Relaxed surfaces of Sn3O4 (P21/c)

Miller indices refer to the conventional cell with roughly a = 16.6 Å, b = 5.1 Å, c = 5.5 Å, beta = 100.9°. A slab's termination, or an adsorbate's site, needn't be the most stable one. Unless it was free, the lattice is the bulk crystal's, which may come from another functional.

A (100) slab (16 O and 12 Sn atoms), relaxed in r2SCAN with the first 10 atoms held:
28
Lattice="5.1109 0 0 0 5.5212 0 0 0 27.5238" pbc="T T F"
Sn 0.032 2.592 12.535
Sn 2.523 5.353 12.535
O 0.853 0.806 13.289
O 1.703 3.567 13.289
O 4.152 2.345 14.38
O 3.515 5.105 14.38
Sn 5.092 0.699 15.165
Sn 2.574 3.459 15.165
O 1.621 1.778 15.905
O 0.934 4.539 15.905
Sn 5.059 2.657 7.106
Sn 2.607 5.417 7.106
O 1.277 1.277 8.179
O 1.278 4.038 8.179
O 3.833 1.274 8.379
O 3.834 4.034 8.379
Sn 2.5 2.654 9.45
Sn 0.056 5.415 9.45
O 4.178 0.556 17.015
O 3.488 3.316 17.015
Sn 2.537 1.633 17.754
Sn 0.018 4.394 17.754
O 0.954 2.742 18.53
O 1.602 5.503 18.53
O 3.391 1.535 19.635
O 4.275 4.296 19.635
Sn 5.087 2.489 20.376
Sn 2.58 5.25 20.376

A (211) slab (64 O and 48 Sn atoms), relaxed in r2SCAN with the first 46 atoms held:
112
Lattice="7.5237 0 0 -2.7629 18.878 0 0 0 27.0771" pbc="T T F"
O 4.064 8.854 11.459
Sn 4.312 4.329 11.65
Sn 2.214 7.918 11.565
Sn 5.932 7.894 11.606
Sn 0.448 4.273 11.746
O -1.099 9.94 11.764
Sn 0.79 10.819 11.813
Sn 4.577 10.833 11.79
O 2.696 11.695 11.781
Sn -0.525 13.694 12.025
Sn 3.212 13.68 12.049
Sn 2.581 1.362 12.093
O 5.093 12.818 12.058
O 1.365 14.573 12.075
Sn 6.239 1.306 12.189
Sn 1.857 16.619 12.232
Sn -1.949 16.595 12.273
O 3.725 15.659 12.379
O 0.65 2.213 12.657
O 4.403 2.476 12.802
O 1.359 9.229 12.98
O 0.062 12.126 13.242
O -1.196 15.028 13.46
O 5.513 7.593 13.617
O 4.255 10.495 13.835
O 2.958 13.392 14.097
O 2.677 1.268 14.275
O 6.43 1.53 14.42
O 0.592 6.962 14.698
Sn 2.46 6.002 14.845
Sn 6.266 6.026 14.804
Sn 0.841 2.437 14.888
Sn 4.499 2.381 14.984
O 2.952 8.048 15.002
Sn 1.105 8.941 15.028
O -0.776 9.803 15.019
Sn 4.842 8.927 15.052
O 1.621 10.926 15.296
Sn -0.26 11.788 15.287
Sn 3.527 11.802 15.264
O 5.417 12.681 15.313
Sn 3.869 18.348 15.331
Sn 0.005 18.292 15.428
Sn -1.615 14.727 15.471
Sn 2.103 14.703 15.512
O 0.253 13.767 15.618
O 4.583 11.251 7.107
O 3.392 14.212 7.347
Sn 4.484 17.866 7.44
O 2.517 17.215 7.617
O 6.165 5.145 7.848
O 2.376 5.14 7.901
O -0.19 10.744 8.091
Sn 5.422 9.828 8.225
O -0.447 17.254 8.245
Sn 1.709 9.774 8.273
Sn 4.277 6.028 8.445
Sn 0.488 6.117 8.381
Sn 4.024 12.642 8.405
O -1.528 13.561 8.408
O 2.098 11.821 8.48
Sn 0.271 12.619 8.641
O 0.802 14.593 8.583
Sn 2.722 15.42 8.748
Sn 6.221 3.221 8.817
O 4.656 16.348 8.797
Sn 2.336 3.253 8.881
Sn -1.032 15.483 8.874
Sn 1.191 18.306 8.865
O 4.32 4.116 9.438
O 0.484 4.356 9.578
O 4.72 11.152 9.746
O 3.402 13.95 10.018
O 1.901 16.739 10.144
O 1.422 9.486 10.359
O 0.119 12.376 10.622
O -1.121 15.279 10.859
O 6.213 3.177 11.07
O 2.437 3.401 11.149
O 4.643 0.342 15.928
O 0.867 0.566 16.007
O 5.438 7.342 16.218
O 4.198 10.245 16.455
O 2.895 13.135 16.718
O 2.416 5.882 16.933
O 0.915 8.671 17.059
O -0.403 11.469 17.331
O 3.833 18.265 17.499
O -0.003 18.505 17.639
Sn 4.744 0.49 18.197
Sn 3.126 4.315 18.212
Sn 5.349 7.138 18.203
Sn 0.859 0.522 18.26
O -0.339 6.274 18.28
Sn 1.595 7.201 18.329
Sn 4.046 10.002 18.436
O 3.515 8.028 18.494
O 2.219 10.8 18.597
Sn 0.04 16.593 18.632
O 5.845 9.06 18.669
Sn 0.293 9.979 18.672
Sn 3.829 16.504 18.696
O 4.764 5.367 18.832
Sn 2.609 12.847 18.804
Sn -1.105 12.793 18.852
O 4.507 11.877 18.986
O -1.848 17.476 19.229
O 1.941 17.481 19.176
O 1.8 5.406 19.46
Sn -0.167 4.755 19.637
O 0.925 8.41 19.73
O -0.266 11.371 19.97

A (310) slab (48 O and 36 Sn atoms), relaxed in r2SCAN with the first 43 atoms held:
84
Lattice="5.5212 0 0 2.5463 22.3786 0 0 0 29.0456" pbc="T T F"
O 2.748 12.73 11.929
O 0.806 5.478 11.978
O 5.508 12.294 12.392
Sn 1.633 11.078 12.54
Sn 2.5 14.754 12.471
O 3.825 20.326 12.496
O 6.586 20.328 12.494
Sn 7.958 22.111 12.523
O 3.567 4.896 12.597
Sn 6.22 7.441 12.628
Sn 5.353 3.784 12.677
O 3.315 9.886 12.728
Sn 2.442 18.657 12.783
O 6.075 9.416 13.228
O 4.539 7.327 13.829
O 1.778 6.857 14.329
Sn 5.197 20.464 14.274
Sn 4.394 9.302 14.429
Sn 5.261 12.959 14.379
Sn 3.459 5.665 14.516
O 1.526 11.847 14.46
Sn 5.203 17.01 14.533
Sn 2.592 1.989 14.586
O 3.814 18.795 14.561
O 6.574 18.794 14.563
O 5.105 4.449 14.664
O 2.345 4.013 15.128
O 4.286 11.265 15.079
O 0.806 1.976 15.7
O 2.748 9.228 15.651
O 5.508 8.792 16.115
Sn 2.5 11.252 16.194
O 3.825 16.824 16.219
O 6.586 16.826 16.217
Sn 2.436 18.609 16.246
O 3.567 1.394 16.319
Sn 1.633 7.576 16.263
Sn 5.353 0.282 16.4
Sn 0.699 3.939 16.35
O 3.315 6.384 16.45
Sn 2.442 15.155 16.505
O 6.075 5.914 16.95
O 4.539 3.825 17.552
Sn 2.457 9.231 7.133
O 2.243 11.121 7.817
O 6.08 9.13 8.178
Sn 5.241 7.364 8.863
O 3.393 8.386 8.893
Sn 6.241 10.999 9.051
O 5.856 12.93 9.409
O 4.453 10.845 10.141
O 1.719 10.301 10.682
Sn 2.603 5.53 10.842
Sn 3.449 9.153 10.791
Sn 4.442 12.851 10.774
Sn 5.199 20.722 10.767
O 5.101 7.943 10.923
O 1.322 0.115 11.001
O 3.945 0.126 11.032
Sn 2.626 1.644 11.052
O 4.063 14.782 11.225
O 2.366 7.512 11.475
O 1.773 3.199 18.004
Sn 5.199 16.832 18.036
Sn 4.394 5.83 18.149
Sn 5.229 9.427 18.087
Sn 3.622 2.196 18.222
O 1.49 8.317 18.194
Sn 5.252 13.342 18.198
O 3.825 15.123 18.235
O 6.58 15.139 18.255
O 5.051 0.879 18.369
O 4.233 7.768 18.826
O 2.7 5.712 19.35
Sn 2.533 11.44 19.659
O 3.836 12.968 19.737
O 6.725 12.95 19.683
Sn 1.616 4.055 19.819
O 5.452 5.248 19.816
Sn 2.434 7.723 19.959
Sn 2.482 14.727 19.968
O 3.38 2.998 20.093
O 0.765 3.279 21.387
Sn 4.507 4.199 21.504

A (210) slab (48 O and 36 Sn atoms), relaxed in r2SCAN with the first 44 atoms held:
84
Lattice="5.5212 0 0 2.5463 19.2404 0 0 0 29.5693" pbc="T T F"
Sn 2.592 7.752 11.47
O 2.345 9.843 11.611
O 5.508 14.723 11.654
Sn 2.651 3.863 11.92
Sn 7.155 13.559 12.035
O 3.315 12.426 12.449
O 1.267 2.281 12.524
O 4.028 2.28 12.526
O 6.328 7.956 12.566
Sn 2.656 0.524 12.842
Sn 6.22 10.007 12.824
O 6.075 12.061 13.031
O 3.567 7.504 13.286
Sn 5.261 15.76 13.475
Sn 5.353 6.429 13.58
O 7.047 14.685 13.769
O 4.539 10.128 14.025
Sn 5.411 2.424 14.213
Sn 4.394 12.182 14.231
O 1.279 0.668 14.532
O 4.04 0.669 14.53
O 4.286 14.233 14.489
O 1.778 9.763 14.606
Sn 3.459 8.63 15.021
Sn 2.442 18.326 15.136
O 5.105 7.466 15.401
O 2.748 12.346 15.445
Sn 2.5 14.437 15.585
Sn 2.592 5.037 15.8
O 2.345 7.128 15.941
O 5.508 12.008 15.984
Sn 2.651 1.147 16.249
Sn 1.633 10.844 16.365
O 3.315 9.71 16.779
O 0.806 5.241 16.896
O 3.814 18.806 16.854
O 6.574 18.805 16.856
Sn 6.22 7.292 17.154
Sn 5.203 17.049 17.172
O 6.075 9.346 17.361
O 3.567 4.789 17.616
Sn 5.261 13.045 17.805
Sn 5.353 3.714 17.91
O 7.047 11.969 18.099
Sn 2.559 10.632 7.039
O 2.309 12.628 7.327
Sn 2.486 6.854 8.027
O 6.184 10.715 8.104
O 1.196 5.327 8.268
Sn 2.587 3.576 8.426
O 3.823 5.391 8.373
Sn 6.373 12.703 8.621
O 3.556 16.07 8.797
O 6.154 14.71 8.878
O 3.462 10.204 8.952
Sn 5.281 9.178 9.154
O 4.529 12.75 9.617
Sn 7.288 16.416 9.641
Sn 5.331 5.299 9.872
Sn 4.389 14.74 9.95
O 1.28 3.533 10.204
O 4.053 3.509 10.174
O 1.77 12.379 10.371
Sn 5.421 1.92 10.729
Sn 3.473 11.286 10.709
O 5.125 10.152 11.041
O 2.695 15.017 11.065
O 4.538 7.505 18.273
Sn 4.412 9.547 18.546
Sn 7.961 18.756 18.616
O 6.663 16.938 18.707
O 3.771 16.957 18.733
O 4.258 11.571 18.847
O 1.792 6.922 18.905
Sn 2.464 15.455 18.977
Sn 3.665 6.004 19.276
O 5.107 4.754 19.691
O 2.722 9.66 19.752
Sn 2.451 11.744 19.956
O 5.475 9.272 20.288
Sn 1.648 8.111 20.52
O 3.423 7.135 20.968
Sn 4.54 8.571 22.146
O 6.326 7.656 22.212
